Relaxed structures from a DFT study of Mo(NMe2)4 adsorbed on amorphous SiO2 with 4.1 Si-CH3 per nm²

They can include metastable forms and reference structures, such as a clean host or a free molecule. Learned potentials proposed many of the starting structures, and made any amorphous part.

A slab (C14H48MoN4O54Si29), relaxed in r2SCAN+rVV10 with the first 34 atoms held:
150
Lattice="12.0481 0 0 -0.1842 12.0409 0 0 0 35" pbc="T T F"
H 6.495 8.504 5
H 1.397 2.37 5.221
H 5.891 4.253 5.189
H 11.44 11.547 5.236
O 0.269 11.591 5.618
O 0.771 2.226 5.933
O 8.161 3.645 6.092
H 10.633 4.226 6.212
Si 6.606 3.958 6.436
Si 6.571 8.685 6.449
Si 0.771 0.764 6.654
O 7.192 10.182 6.744
H 2.94 4.14 6.884
Si 9.444 3.98 7.027
O 5.941 2.668 7.147
O 7.549 7.546 7.092
O 5.076 8.57 7.086
O 2.237 0.405 7.21
O 6.488 5.182 7.481
O 9.145 0.083 7.704
O 11.695 0.874 7.784
O 9.067 5.368 7.81
O 3.884 10.753 7.875
O 9.703 2.679 7.951
Si 7.654 6.183 7.968
Si 7.948 10.878 8
Si 3.326 0.06 8.346
Si 10.2 1.178 8.301
Si 4.285 9.267 8.312
O 8.806 9.659 8.647
O 2.967 8.441 8.835
O 6.863 11.426 9.101
O 5.329 9.28 9.562
O 2.308 11.819 9.685
Si 2.997 4.306 8.335
O 2.989 5.9 8.481
O 4.468 1.165 8.659
Si 5.356 2.518 8.665
O 4.366 3.745 8.986
O 1.779 3.628 9.169
O 7.33 6.456 9.527
Si 2.85 7.031 9.596
O 6.518 2.624 9.806
O 10.337 1.087 9.901
Si 9.228 9.484 10.202
O 1.424 6.815 10.344
O 10.709 10.041 10.437
O 11.713 3.274 10.586
O 4.149 7.03 10.582
Si 1.284 3.339 10.687
O 9.044 7.973 10.715
Si 7.108 11.453 10.71
O 9.021 3.14 10.82
Si 10.445 2.333 10.934
Si 4.983 8.399 10.916
Si 7.573 2.408 11.018
Si 7.705 7.089 10.964
Si 2.029 0.318 11.132
O 7.92 0.84 11.063
O 8.211 10.358 11.091
O 1.976 1.952 11.211
O 0.345 11.85 11.364
O 6.426 7.963 11.514
O 1.671 4.593 11.681
O 5.889 11.207 11.741
Si 1.185 6.154 11.815
O 3.969 9.249 11.848
Si 11.459 10.604 11.752
O 8.061 5.991 12.073
O 0.329 9.353 12.205
O 2.803 11.669 12.248
O 10.744 1.77 12.407
O 7.046 2.729 12.525
O 11.742 6.189 12.465
O 1.969 7.209 12.796
Si 3.388 10.309 12.932
O 10.408 11.192 12.857
H 10.409 4.31 13.2
H 8.909 3.473 13.269
Si 1.172 8.549 13.331
Si 6.002 11.184 13.401
Si 10.317 0.651 13.499
Si 8.579 5.858 13.624
H 7.111 9.071 13.737
H 8.322 10.34 13.709
O 8.755 0.972 13.834
H 3.556 2.23 13.796
C 9.474 4.247 13.757
O 6.208 0.67 13.908
Si 7.346 1.811 13.878
O 2.271 9.59 13.867
O 4.574 10.653 13.946
Si 11.327 6.649 14.016
O 9.739 6.981 13.976
H 1.872 2.688 14.079
H 4.243 4.552 14.142
C 7.323 10.093 14.055
H 2.571 5.016 14.435
O 0.084 8.03 14.402
H 6.344 5.417 14.544
C 2.8 2.371 14.582
H 6.728 7.134 14.589
C 7.14 6.135 14.745
H 0.329 0.58 14.821
H 9.702 3.943 14.777
H 0.018 4.418 14.87
C 3.476 4.635 14.927
C 11.328 0.808 15.023
H 2.626 1.405 15.06
H 7.302 10.122 15.147
C 11.875 5.41 15.281
H 11.275 1.82 15.428
C 7.096 2.747 15.435
H 6.044 3.049 15.475
N 3.251 3.35 15.564
H 7.715 3.623 15.591
H 3.807 5.374 15.66
H 0.75 5.764 15.743
H 10.979 0.115 15.792
H 7.421 6.054 15.797
H 4.815 0.971 16.065
H 11.133 5.307 16.075
H 7.256 2.057 16.267
H 3.966 11.484 16.646
C 4.541 0.42 16.963
H 5.714 4.609 16.986
Mo 3.125 3.027 17.478
H 11.454 2.986 17.549
H 5.452 0.233 17.552
N 3.539 1.15 17.725
H 0.497 1.6 17.771
C 5.653 4.62 18.073
H 0.197 5.229 18.135
C 0.218 2.576 18.171
N 1.37 3.454 18.204
H 5.794 5.656 18.411
H 6.492 4.029 18.475
N 4.364 4.117 18.504
H 2.488 11.492 18.628
C 1.016 4.772 18.707
H 1.878 5.438 18.665
C 3.135 0.409 18.907
H 11.852 2.429 19.18
H 2.406 0.984 19.482
H 3.989 0.18 19.56
H 0.682 4.71 19.754
C 4.228 4.207 19.951
H 3.274 3.783 20.27
H 4.264 5.253 20.285
H 5.035 3.67 20.471

A slab (C14H48MoN4O54Si29), relaxed in r2SCAN+rVV10 with the first 34 atoms held:
150
Lattice="12.0481 0 0 -0.1842 12.0409 0 0 0 35" pbc="T T F"
H 6.495 8.504 5
H 1.397 2.37 5.221
H 5.891 4.253 5.189
H 11.44 11.547 5.236
O 0.269 11.591 5.618
O 0.771 2.226 5.933
O 8.161 3.645 6.092
H 10.633 4.226 6.212
Si 6.606 3.958 6.436
Si 6.571 8.685 6.449
Si 0.771 0.764 6.654
O 7.192 10.182 6.744
H 2.94 4.14 6.884
Si 9.444 3.98 7.027
O 5.941 2.668 7.147
O 7.549 7.546 7.092
O 5.076 8.57 7.086
O 2.237 0.405 7.21
O 6.488 5.182 7.481
O 9.145 0.083 7.704
O 11.695 0.874 7.784
O 9.067 5.368 7.81
O 3.884 10.753 7.875
O 9.703 2.679 7.951
Si 7.654 6.183 7.968
Si 7.948 10.878 8
Si 3.326 0.06 8.346
Si 10.2 1.178 8.301
Si 4.285 9.267 8.312
O 8.806 9.659 8.647
O 2.967 8.441 8.835
O 6.863 11.426 9.101
O 5.329 9.28 9.562
O 2.308 11.819 9.685
Si 2.996 4.305 8.335
O 2.984 5.9 8.48
O 4.467 1.166 8.658
Si 5.355 2.519 8.665
O 4.366 3.747 8.984
O 1.78 3.627 9.172
O 7.333 6.452 9.528
Si 2.847 7.031 9.595
O 6.513 2.623 9.808
O 10.336 1.094 9.902
Si 9.225 9.488 10.204
O 1.419 6.816 10.341
O 10.704 10.05 10.444
O 11.71 3.278 10.582
O 4.146 7.028 10.581
Si 1.282 3.34 10.69
O 9.046 7.976 10.713
Si 7.106 11.457 10.71
O 9.011 3.149 10.823
Si 10.437 2.345 10.931
Si 4.981 8.396 10.914
Si 7.568 2.406 11.022
Si 7.707 7.09 10.962
Si 2.031 0.32 11.133
O 7.929 0.841 11.055
O 8.204 10.357 11.093
O 1.977 1.955 11.218
O 0.344 11.857 11.361
O 6.424 7.96 11.509
O 1.661 4.595 11.684
O 5.884 11.226 11.741
Si 1.173 6.155 11.81
O 3.972 9.249 11.846
Si 11.458 10.614 11.755
O 8.067 6.004 12.081
O 0.332 9.364 12.207
O 2.801 11.665 12.25
O 10.729 1.79 12.407
O 7.032 2.712 12.527
O 11.726 6.197 12.454
O 1.958 7.204 12.796
Si 3.391 10.306 12.931
O 10.416 11.207 12.866
H 8.834 3.5 13.325
H 10.348 4.307 13.273
Si 1.169 8.55 13.329
Si 6.004 11.185 13.402
Si 10.308 0.667 13.498
Si 8.551 5.894 13.644
H 7.156 9.086 13.581
H 8.333 10.376 13.719
O 8.745 0.964 13.829
C 9.403 4.269 13.817
O 6.208 0.662 13.933
Si 7.338 1.809 13.892
O 2.277 9.581 13.866
O 4.576 10.648 13.947
Si 11.328 6.651 14.01
O 9.741 6.984 13.999
C 7.331 10.074 14.007
H 4.19 2.497 14.442
H 6.213 5.709 14.409
O 0.079 8.035 14.4
C 7.098 6.264 14.727
H 6.857 7.326 14.662
H 0.339 0.78 14.755
H 2.452 2.456 14.764
H 9.605 3.985 14.847
H 3.428 0.975 14.926
H 11.949 4.384 14.865
C 11.328 0.859 15.009
C 3.423 2.053 15.093
H 7.279 9.996 15.095
H 6.926 3.835 15.247
C 11.938 5.406 15.24
C 7.164 2.793 15.436
H 11.164 1.83 15.481
H 0.913 5.681 15.505
H 11.104 0.08 15.741
H 7.297 6.037 15.776
H 6.352 2.361 16.029
H 8.074 2.757 16.035
H 1.486 10.847 16.023
H 4.535 4.248 16.125
H 11.348 5.428 16.159
N 3.651 2.35 16.498
H 2.798 4.281 16.46
H 7.435 0.165 16.592
H 5.785 11.201 16.568
H 1.459 0.418 16.731
C 3.741 3.781 16.728
C 1.575 11.433 16.947
H 3.359 9.407 16.988
C 6.483 11.728 17.221
N 2.938 11.417 17.447
H 0.865 11.013 17.676
H 3.944 3.984 17.782
H 7 10.984 17.847
Mo 4.048 1.02 17.864
C 3.345 10.084 17.854
N 5.949 0.646 18.04
H 7.61 1.957 18.264
H 4.346 10.11 18.285
H 2.657 9.654 18.597
H 1.839 2.772 18.744
C 6.857 1.426 18.864
H 6.298 2.162 19.445
H 7.402 0.778 19.566
N 3.411 1.665 19.581
C 2.168 2.406 19.718
H 1.365 1.789 20.148
H 2.301 3.274 20.381
H 4.756 0.538 20.727
C 3.845 1.124 20.858
H 3.079 0.479 21.312
H 4.058 1.931 21.574

A slab (C14H48MoN4O54Si29), relaxed in r2SCAN+rVV10 with the first 34 atoms held:
150
Lattice="12.0481 0 0 -0.1842 12.0409 0 0 0 35" pbc="T T F"
H 6.495 8.504 5
H 1.397 2.37 5.221
H 5.891 4.253 5.189
H 11.44 11.547 5.236
O 0.269 11.591 5.618
O 0.771 2.226 5.933
O 8.161 3.645 6.092
H 10.633 4.226 6.212
Si 6.606 3.958 6.436
Si 6.571 8.685 6.449
Si 0.771 0.764 6.654
O 7.192 10.182 6.744
H 2.94 4.14 6.884
Si 9.444 3.98 7.027
O 5.941 2.668 7.147
O 7.549 7.546 7.092
O 5.076 8.57 7.086
O 2.237 0.405 7.21
O 6.488 5.182 7.481
O 9.145 0.083 7.704
O 11.695 0.874 7.784
O 9.067 5.368 7.81
O 3.884 10.753 7.875
O 9.703 2.679 7.951
Si 7.654 6.183 7.968
Si 7.948 10.878 8
Si 3.326 0.06 8.346
Si 10.2 1.178 8.301
Si 4.285 9.267 8.312
O 8.806 9.659 8.647
O 2.967 8.441 8.835
O 6.863 11.426 9.101
O 5.329 9.28 9.562
O 2.308 11.819 9.685
Si 2.997 4.306 8.335
O 2.99 5.9 8.48
O 4.469 1.165 8.659
Si 5.356 2.518 8.666
O 4.366 3.744 8.986
O 1.778 3.631 9.172
O 7.326 6.458 9.524
Si 2.851 7.031 9.595
O 6.515 2.624 9.811
O 10.335 1.086 9.901
Si 9.221 9.485 10.205
O 1.425 6.817 10.341
O 10.7 10.047 10.441
O 11.712 3.27 10.589
O 4.148 7.03 10.583
Si 1.283 3.34 10.689
O 9.042 7.974 10.716
Si 7.104 11.457 10.711
O 9.02 3.142 10.819
Si 10.442 2.331 10.935
Si 4.984 8.398 10.918
Si 7.573 2.41 11.024
Si 7.705 7.085 10.961
Si 2.022 0.321 11.129
O 7.922 0.842 11.067
O 8.201 10.356 11.095
O 1.978 1.955 11.215
O 0.333 11.863 11.352
O 6.426 7.956 11.515
O 1.663 4.596 11.683
Si 11.455 10.614 11.749
O 5.88 11.224 11.74
Si 1.177 6.157 11.809
O 3.975 9.249 11.853
O 8.067 5.974 12.054
O 0.34 9.369 12.191
O 2.786 11.662 12.245
O 10.732 1.769 12.41
O 11.726 6.201 12.441
O 7.055 2.734 12.533
O 1.954 7.206 12.802
Si 3.38 10.31 12.93
O 10.412 11.195 12.867
H 10.411 4.31 13.186
H 8.937 3.434 13.301
Si 1.163 8.555 13.324
Si 5.992 11.197 13.4
Si 10.312 0.653 13.508
Si 8.57 5.832 13.609
H 7.1 9.081 13.695
C 9.486 4.238 13.758
H 8.307 10.354 13.78
O 6.203 0.683 13.915
O 8.751 0.973 13.851
Si 7.344 1.819 13.89
O 2.269 9.584 13.868
O 4.559 10.676 13.943
Si 11.319 6.655 13.994
O 9.726 6.958 13.965
C 7.292 10.09 14.064
H 6.27 5.464 14.354
O 0.052 8.05 14.381
H 6.763 7.139 14.579
C 7.092 6.103 14.682
H 0.34 0.704 14.807
H 9.736 3.972 14.783
H -0.06 4.407 14.865
C 11.324 0.814 15.033
C 11.946 5.429 15.236
H 7.204 10.078 15.156
H 11.173 1.784 15.51
C 7.111 2.761 15.452
H 6.096 3.165 15.473
H 0.91 5.731 15.515
H 7.806 3.572 15.638
H 4.571 7.128 15.633
H 7.271 5.926 15.744
H 5.035 8.844 15.717
H 11.057 0.037 15.752
H 11.343 5.441 16.147
C 4.492 8.049 16.229
H 3.43 8.336 16.245
H 7.19 2.044 16.274
H 8.744 8.648 16.302
H 5.595 11.896 16.337
H 9.197 6.953 16.521
H 8.102 11.792 16.624
C 9.094 7.919 17.034
H 4.604 10.807 17.313
C 5.515 11.408 17.317
H 10.102 8.218 17.359
N 4.994 7.875 17.581
N 6.673 10.567 17.584
C 7.896 11.352 17.613
H 4.513 5.809 17.693
H 8.743 10.72 17.884
H 5.592 0.162 18.071
C 4.351 6.751 18.24
N 8.186 7.837 18.163
H 8.02 0.142 18.333
H 3.264 6.903 18.31
Mo 6.508 8.8 18.372
H 8.537 5.768 18.503
C 8.549 6.732 19.035
H 4.741 6.631 19.254
H 9.564 6.865 19.439
H 7.856 6.668 19.876
H 4.106 9.106 20.08
N 6.191 9.013 20.274
H 8.222 9.104 20.787
C 4.878 9.297 20.828
C 7.245 9.298 21.233
H 4.788 10.341 21.161
H 7.22 10.344 21.573
H 4.675 8.659 21.7
H 7.145 8.665 22.126
